Relaxed structures from a DFT study of Si on In's site at the In core of the 30° Shockley partial in InP (F-43m)

They can include metastable forms and reference structures, such as a clean host or a free molecule. Learned potentials proposed many of the starting structures, and made any amorphous part.

The defect in the dipole's cell (In287P288Si, charge +1), relaxed in r2SCAN:
576
Lattice="22.3452 -20.4671 0.9988 21.172 20.4671 -0.9253 0 0 16.707" pbc="T T T"
P 13.005 9.792 -0.405
In 27.544 7.225 -0.268
P 27.516 9.776 -0.255
In 15.433 10.636 -0.275
In 29.922 10.611 -0.324
P 17.895 6.39 -0.228
P 25.146 6.372 -0.195
In 20.313 7.229 -0.193
P 20.284 9.784 -0.207
In 22.696 10.63 -0.205
P 15.464 13.2 -0.246
P 22.699 13.186 -0.162
In 17.89 14.044 -0.172
In 25.105 14.036 -0.198
P 22.839 2.971 -0.101
In 25.25 3.819 -0.123
P 17.963 16.603 -0.076
P 25.131 16.59 -0.112
In 20.388 17.47 -0.055
In 15.862 0.442 0.035
In 22.949 0.416 0.025
P 13.524 -0.482 0.141
In 27.995 -2.985 0.231
In 13.551 -3.037 0.295
P 30.527 -7.226 0.393
P 32.969 -3.738 0.367
In 11.179 -6.575 0.488
In 32.947 -6.322 0.484
P 11.229 -4.059 0.498
P 8.746 -7.311 0.63
In 6.349 -3.012 0.741
In 35.398 -2.908 0.853
P 6.394 -0.448 0.875
In 4.06 0.467 0.996
P 42.957 -0.438 1.104
In 40.564 0.425 1.171
P 4.404 3.002 1.247
P 35.591 -0.356 1.283
In 6.858 3.832 1.307
P 6.921 6.389 1.422
P 9.978 -0.642 1.635
In 35.892 3.908 1.568
P 35.967 6.445 1.551
In 9.359 7.207 1.618
P 11.894 2.921 1.719
In 31.151 7.228 1.71
In 11.795 10.676 1.665
In 14.304 3.827 1.844
P 14.244 6.384 1.763
P 28.754 6.398 1.824
P 16.653 9.79 1.823
P 31.147 9.778 1.756
In 26.307 10.629 1.837
P 33.404 3.227 1.896
In 28.881 3.854 1.878
P 21.525 6.377 1.902
In 16.668 7.231 1.85
In 23.933 7.227 1.889
P 23.902 9.781 1.882
In 19.073 10.635 1.88
P 19.091 13.194 1.92
P 26.306 13.182 1.876
In 21.506 14.046 1.935
P 31.264 -0.448 1.961
P 19.192 2.977 1.953
P 26.487 2.977 1.976
In 21.605 3.823 1.967
P 21.565 16.604 2.03
In 23.977 17.469 2.002
P 24.192 -0.434 2.111
In 12.246 0.409 2.144
In 19.35 0.427 2.134
In 26.592 0.42 2.07
P 16.95 -0.428 2.185
P 19.523 -17.481 2.298
In 21.933 -16.617 2.25
P 22.004 -14.059 2.336
In 24.422 -13.209 2.342
In 21.998 -6.388 2.341
P 21.935 -3.832 2.264
In 17.104 -2.982 2.3
In 24.349 -2.987 2.271
In 33.486 0.678 2.346
In 17.209 -13.187 2.398
P 17.198 -10.638 2.427
P 24.445 -10.649 2.373
In 19.611 -9.79 2.378
In 26.866 -9.805 2.418
P 19.585 -7.235 2.359
P 26.858 -7.243 2.385
In 14.753 -6.41 2.449
P 14.71 -3.853 2.41
P 29.233 -3.831 2.356
In 31.652 -2.953 2.394
In 29.279 -6.392 2.461
In 9.964 -3.107 2.479
P 31.727 -10.683 2.562
In 12.376 -9.83 2.567
P 12.358 -7.282 2.613
P 34.163 -7.213 2.6
In 7.536 -6.445 2.718
In 36.594 -6.384 2.827
P 7.562 -3.893 2.779
In 7.825 0.427 2.805
P 36.65 -3.817 2.92
In 39.105 -3.007 3.018
P 2.972 -0.439 3.104
P 39.362 -0.456 3.24
In 0.583 0.436 3.164
In 36.974 0.373 3.351
P 8.134 2.928 3.379
P 37.102 2.958 3.571
In 10.593 3.725 3.746
P 10.584 6.31 3.728
In 34.767 7.209 3.666
Si 32.373 3.98 3.811
P 32.34 6.263 3.796
In 13.001 7.215 3.834
P 13.005 9.79 3.772
In 29.926 10.646 3.831
P 30.256 3.072 3.939
In 27.541 7.247 3.913
P 27.521 9.797 3.918
In 15.429 10.643 3.9
P 15.453 13.21 3.926
P 15.53 2.971 3.97
In 17.957 3.819 4.026
In 25.23 3.827 4.034
P 17.888 6.376 3.95
P 25.147 6.381 3.976
In 20.306 7.225 3.985
P 20.285 9.782 3.969
In 22.697 10.636 3.974
P 22.714 13.194 4.013
In 17.88 14.045 4.01
In 25.123 14.052 3.979
In 30.19 0.414 4.106
P 22.83 2.972 4.062
P 17.942 16.603 4.114
P 25.19 16.613 4.062
In 20.363 17.465 4.127
P 20.587 -0.438 4.207
P 27.785 -0.399 4.197
In 15.662 0.425 4.236
In 22.981 0.419 4.187
P 23.123 -17.472 4.339
In 25.547 -16.612 4.343
In 20.72 -2.991 4.346
In 18.326 -16.62 4.395
P 25.627 -14.055 4.435
In 20.802 -13.202 4.43
P 23.217 -7.232 4.436
In 18.371 -6.404 4.449
P 18.318 -3.848 4.38
P 25.585 -3.823 4.378
In 28.005 -2.961 4.419
P 13.223 -0.438 4.369
P 18.39 -14.06 4.474
In 28.053 -13.209 4.502
P 20.816 -10.642 4.463
P 28.091 -10.645 4.518
In 15.982 -9.826 4.527
In 23.232 -9.791 4.457
P 15.966 -7.271 4.519
In 25.638 -6.385 4.462
P 32.988 -3.722 4.543
In 13.477 -2.989 4.476
P 13.574 -10.711 4.623
In 30.519 -9.795 4.63
P 30.534 -7.219 4.568
In 11.116 -6.365 4.672
In 32.953 -6.312 4.66
P 11.06 -3.775 4.689
P 8.737 -7.271 4.797
In 6.435 -3.004 4.909
In 35.447 -2.952 5.023
P 6.737 -0.443 4.999
In 4.292 0.427 5.139
In 33.582 0.675 5.12
P 42.876 -0.441 5.293
In 40.488 0.43 5.374
P 4.441 2.981 5.414
P 35.821 -0.438 5.493
In 6.882 3.815 5.465
In 35.929 3.916 5.635
P 6.932 6.378 5.585
P 33.455 3.218 5.663
P 35.98 6.452 5.75
In 9.364 7.206 5.786
In 11.794 10.675 5.839
P 11.842 2.886 5.926
P 14.23 6.361 5.945
In 31.141 7.236 5.895
P 31.143 9.783 5.887
In 14.275 3.796 6.033
In 28.868 3.854 6.02
P 28.747 6.398 5.993
In 16.656 7.22 6.025
P 16.647 9.782 5.995
In 26.305 10.623 6.016
P 19.198 2.977 6.126
P 26.472 2.977 6.105
In 21.61 3.823 6.141
P 21.527 6.377 6.077
In 23.934 7.225 6.065
P 23.9 9.778 6.058
In 19.069 10.629 6.055
P 19.093 13.188 6.092
P 26.299 13.175 6.059
In 21.507 14.045 6.107
P 31.49 -0.363 6.201
P 21.572 16.604 6.195
In 23.982 17.478 6.16
P 16.972 -0.438 6.28
P 24.164 -0.438 6.298
In 19.366 0.426 6.267
In 26.552 0.422 6.27
In 21.916 -16.613 6.433
P 21.932 -3.834 6.448
P 19.501 -17.478 6.479
P 21.998 -14.056 6.514
In 24.415 -13.197 6.52
P 24.447 -10.639 6.548
P 19.583 -7.233 6.542
In 21.997 -6.389 6.52
P 14.711 -3.863 6.534
P 29.268 -3.802 6.53
In 17.103 -2.99 6.454
In 24.345 -2.99 6.451
In 17.217 -13.18 6.575
P 17.201 -10.632 6.612
In 19.613 -9.787 6.556
In 26.87 -9.793 6.596
P 26.87 -7.23 6.561
In 14.758 -6.418 6.604
In 29.294 -6.371 6.636
In 31.691 -2.904 6.575
In 12.104 0.402 6.564
P 31.728 -10.685 6.735
In 12.376 -9.837 6.703
P 12.361 -7.29 6.696
P 34.161 -7.215 6.776
In 7.529 -6.46 6.906
In 9.928 -3.106 6.918
In 36.593 -6.394 7.014
P 7.53 -3.913 6.999
P 36.642 -3.832 7.124
In 39.085 -2.991 7.209
P 3.002 -0.427 7.192
In 7.681 0.444 7.233
In 0.605 0.437 7.28
P 39.304 -0.437 7.464
In 36.916 0.454 7.618
P 8.089 2.963 7.582
P 9.933 -0.633 7.742
P 37.038 3.015 7.735
In 10.561 3.744 7.943
In 32.344 3.93 7.913
P 10.575 6.323 7.907
In 34.771 7.295 7.853
P 13.005 9.791 7.948
P 32.362 6.469 7.968
In 12.996 7.218 8.011
In 29.921 10.611 7.996
P 15.56 2.976 8.142
P 30.002 2.996 8.124
P 17.895 6.391 8.125
In 27.543 7.222 8.103
P 20.283 9.784 8.147
P 27.517 9.773 8.092
In 15.433 10.635 8.078
P 15.464 13.199 8.103
In 30.174 0.446 8.226
P 22.836 2.971 8.234
In 17.973 3.838 8.196
In 25.246 3.819 8.2
P 25.144 6.372 8.152
In 20.313 7.229 8.16
In 22.696 10.63 8.152
P 22.698 13.186 8.192
In 17.889 14.044 8.183
In 25.104 14.036 8.157
P 25.13 16.59 8.242
P 27.785 -0.436 8.344
P 17.962 16.603 8.278
In 20.386 17.471 8.3
P 20.543 -0.429 8.39
In 15.861 0.442 8.386
In 22.947 0.417 8.373
P 23.129 -17.474 8.505
In 25.555 -16.615 8.502
In 20.706 -2.981 8.522
P 13.524 -0.482 8.493
In 18.291 -16.617 8.571
P 25.629 -14.058 8.6
In 20.797 -13.205 8.61
P 20.816 -10.647 8.639
In 23.231 -9.798 8.635
P 23.216 -7.24 8.611
In 18.367 -6.385 8.629
In 25.635 -6.396 8.638
P 18.299 -3.829 8.559
P 25.579 -3.838 8.552
In 13.55 -3.038 8.646
In 27.998 -2.983 8.591
P 18.386 -14.059 8.654
In 28.059 -13.223 8.668
P 28.09 -10.656 8.691
In 15.991 -9.788 8.708
P 15.958 -7.234 8.701
P 30.529 -7.227 8.744
P 32.978 -3.741 8.725
P 13.579 -10.622 8.803
In 30.516 -9.802 8.804
In 11.179 -6.575 8.836
In 32.949 -6.324 8.838
P 11.229 -4.059 8.847
P 8.745 -7.311 8.965
In 6.348 -3.012 9.094
In 35.417 -2.929 9.207
P 6.393 -0.448 9.229
In 4.059 0.467 9.351
P 42.956 -0.437 9.457
In 40.562 0.426 9.526
P 35.616 -0.396 9.642
P 4.4 3.002 9.603
In 6.855 3.831 9.662
P 6.919 6.388 9.776
In 35.914 3.892 9.875
P 35.972 6.44 9.917
P 9.978 -0.643 9.986
P 33.509 3.127 10.002
In 9.358 7.205 9.971
In 11.793 10.671 10.018
P 11.895 2.92 10.072
P 14.245 6.384 10.117
In 31.144 7.287 10.068
P 31.136 9.829 10.085
In 14.306 3.827 10.198
In 28.825 3.829 10.24
P 28.764 6.386 10.179
In 16.669 7.232 10.205
In 23.936 7.222 10.244
P 16.652 9.791 10.178
P 23.907 9.778 10.234
In 19.073 10.635 10.235
In 26.314 10.626 10.191
P 26.308 13.18 10.227
P 31.27 -0.459 10.337
P 19.195 2.979 10.303
P 26.433 2.967 10.305
In 21.61 3.823 10.314
P 21.527 6.377 10.254
P 19.09 13.193 10.275
In 21.505 14.046 10.291
In 26.573 0.412 10.424
P 21.564 16.604 10.386
In 23.976 17.469 10.357
P 16.951 -0.424 10.537
P 24.176 -0.443 10.46
In 12.247 0.409 10.496
In 19.352 0.429 10.485
P 19.497 -17.478 10.643
In 21.914 -16.619 10.601
P 21.93 -3.836 10.615
In 24.342 -2.994 10.623
P 21.999 -14.062 10.689
In 24.417 -13.213 10.695
P 24.442 -10.653 10.725
In 19.613 -9.79 10.73
P 26.855 -7.25 10.738
P 19.585 -7.235 10.711
In 21.997 -6.391 10.693
P 29.232 -3.842 10.711
In 17.105 -2.977 10.652
In 31.652 -2.961 10.749
In 33.508 0.668 10.685
In 17.203 -13.187 10.754
P 17.204 -10.635 10.781
In 26.864 -9.81 10.77
In 14.755 -6.401 10.802
In 29.277 -6.401 10.814
P 14.711 -3.845 10.762
In 9.965 -3.108 10.83
P 31.725 -10.686 10.915
In 12.378 -9.815 10.924
P 12.36 -7.267 10.963
P 34.162 -7.219 10.954
In 7.54 -6.451 11.064
P 7.564 -3.897 11.128
In 36.597 -6.399 11.182
In 7.825 0.425 11.159
P 36.657 -3.839 11.277
In 39.104 -3.008 11.374
P 2.969 -0.439 11.458
In 0.58 0.436 11.519
P 39.366 -0.458 11.596
In 36.977 0.372 11.71
P 8.134 2.926 11.732
P 37.08 2.96 11.93
In 34.776 7.275 12.019
In 10.593 3.724 12.099
P 10.583 6.309 12.082
P 32.352 6.501 12.149
P 13.005 9.788 12.127
In 32.378 3.971 12.163
In 13 7.214 12.188
In 29.927 10.657 12.186
P 15.535 2.973 12.324
P 30.037 2.958 12.309
P 17.89 6.377 12.305
P 25.153 6.378 12.33
In 20.31 7.223 12.339
In 27.553 7.239 12.268
P 20.289 9.781 12.323
P 27.527 9.792 12.271
In 15.429 10.64 12.257
In 22.703 10.633 12.327
P 15.452 13.205 12.286
In 25.127 14.05 12.331
P 22.821 2.97 12.415
In 17.965 3.82 12.38
In 25.22 3.823 12.388
P 22.717 13.192 12.367
In 17.879 14.043 12.366
P 25.192 16.611 12.415
P 27.728 -0.458 12.548
In 22.976 0.418 12.54
In 30.115 0.377 12.457
P 17.94 16.602 12.471
In 20.362 17.466 12.483
P 20.584 -0.436 12.56
In 15.665 0.428 12.59
P 23.109 -17.472 12.691
In 25.537 -16.615 12.696
P 18.32 -3.838 12.733
P 25.561 -3.85 12.731
In 20.722 -2.988 12.699
P 13.226 -0.434 12.723
In 18.303 -16.627 12.753
P 18.386 -14.065 12.828
P 25.623 -14.058 12.789
In 20.796 -13.208 12.784
P 20.812 -10.649 12.816
In 23.227 -9.802 12.811
P 23.207 -7.244 12.789
In 18.381 -6.391 12.803
In 25.626 -6.406 12.816
In 13.479 -2.984 12.83
In 27.979 -3.002 12.772
In 28.049 -13.213 12.855
P 28.088 -10.65 12.871
In 16.006 -9.793 12.88
P 15.978 -7.244 12.873
P 30.531 -7.226 12.922
P 32.989 -3.734 12.896
P 13.606 -10.653 12.976
In 30.516 -9.801 12.983
In 11.117 -6.358 13.026
In 32.951 -6.319 13.013
P 11.061 -3.768 13.043
P 8.737 -7.26 13.151
In 6.439 -3.01 13.262
In 35.454 -2.972 13.377
P 6.738 -0.448 13.353
In 4.293 0.424 13.492
In 33.59 0.664 13.49
P 42.875 -0.441 13.65
In 40.486 0.43 13.731
P 35.83 -0.47 13.84
P 4.439 2.98 13.765
In 6.88 3.814 13.817
P 6.931 6.377 13.938
In 35.94 3.899 14.038
P 35.98 6.446 14.092
In 9.362 7.205 14.14
In 31.138 7.296 14.245
In 11.793 10.674 14.194
P 11.844 2.886 14.28
P 33.553 3.106 14.264
P 14.23 6.361 14.299
P 28.759 6.39 14.349
P 31.134 9.835 14.267
In 14.277 3.796 14.386
In 28.814 3.833 14.37
P 21.53 6.376 14.432
In 16.657 7.219 14.379
In 23.939 7.22 14.419
P 16.648 9.781 14.351
P 23.906 9.775 14.413
In 19.071 10.627 14.408
In 26.312 10.622 14.368
P 19.094 13.187 14.445
P 26.302 13.174 14.413
P 31.469 -0.387 14.527
P 19.204 2.978 14.483
P 26.425 2.968 14.482
In 21.618 3.822 14.503
In 21.509 14.044 14.459
P 21.573 16.603 14.548
In 23.984 17.477 14.512
P 16.974 -0.434 14.636
In 19.369 0.428 14.623
In 26.535 0.412 14.619
P 24.148 -0.447 14.654
P 19.484 -17.477 14.842
In 21.903 -16.616 14.789
P 21.925 -3.839 14.802
In 17.105 -2.985 14.809
In 24.337 -2.997 14.804
P 21.994 -14.059 14.868
In 17.21 -13.183 14.927
In 24.411 -13.202 14.874
P 24.443 -10.644 14.903
In 19.615 -9.789 14.911
P 19.582 -7.235 14.897
P 26.864 -7.239 14.916
In 21.995 -6.394 14.875
P 14.713 -3.855 14.889
P 29.256 -3.82 14.881
In 31.677 -2.914 14.919
In 12.105 0.402 14.919
P 17.205 -10.632 14.965
In 26.867 -9.801 14.951
In 14.761 -6.408 14.959
In 29.288 -6.384 14.989
P 31.727 -10.686 15.09
In 12.378 -9.821 15.054
P 12.363 -7.275 15.053
P 34.159 -7.217 15.131
In 7.534 -6.465 15.267
In 9.929 -3.107 15.273
In 36.591 -6.395 15.375
P 7.532 -3.917 15.356
P 36.638 -3.834 15.491
P 3.003 -0.428 15.546
In 39.079 -2.991 15.564
In 0.607 0.436 15.635
In 7.682 0.442 15.586
P 39.298 -0.436 15.821
P 8.089 2.963 15.934
In 36.91 0.46 15.956
P 9.934 -0.633 16.097
P 37.046 3.017 16.148
In 34.77 7.295 16.182
In 10.561 3.744 16.295
P 10.575 6.323 16.261
P 32.361 6.468 16.311
In 32.344 3.929 16.359
In 12.996 7.218 16.364
In 30.167 0.442 16.546
P 15.56 2.976 16.497
P 30 2.993 16.471
In 17.974 3.838 16.551
P 20.544 -0.429 16.748
P 27.78 -0.439 16.69
P 23.131 -17.474 16.855
In 25.557 -16.616 16.853
P 18.299 -3.829 16.914
P 25.576 -3.839 16.905
In 20.707 -2.981 16.878
In 18.297 -16.616 16.953
P 18.387 -14.058 17.007
P 25.629 -14.058 16.954
In 20.799 -13.205 16.965
In 28.059 -13.223 17.022
P 28.09 -10.656 17.046
P 20.816 -10.647 16.995
In 23.231 -9.798 16.991
P 23.215 -7.24 16.967
In 18.367 -6.386 16.982
In 25.633 -6.397 16.991
In 15.991 -9.789 17.056
P 15.958 -7.235 17.054
P 13.579 -10.623 17.152
In 30.516 -9.802 17.159
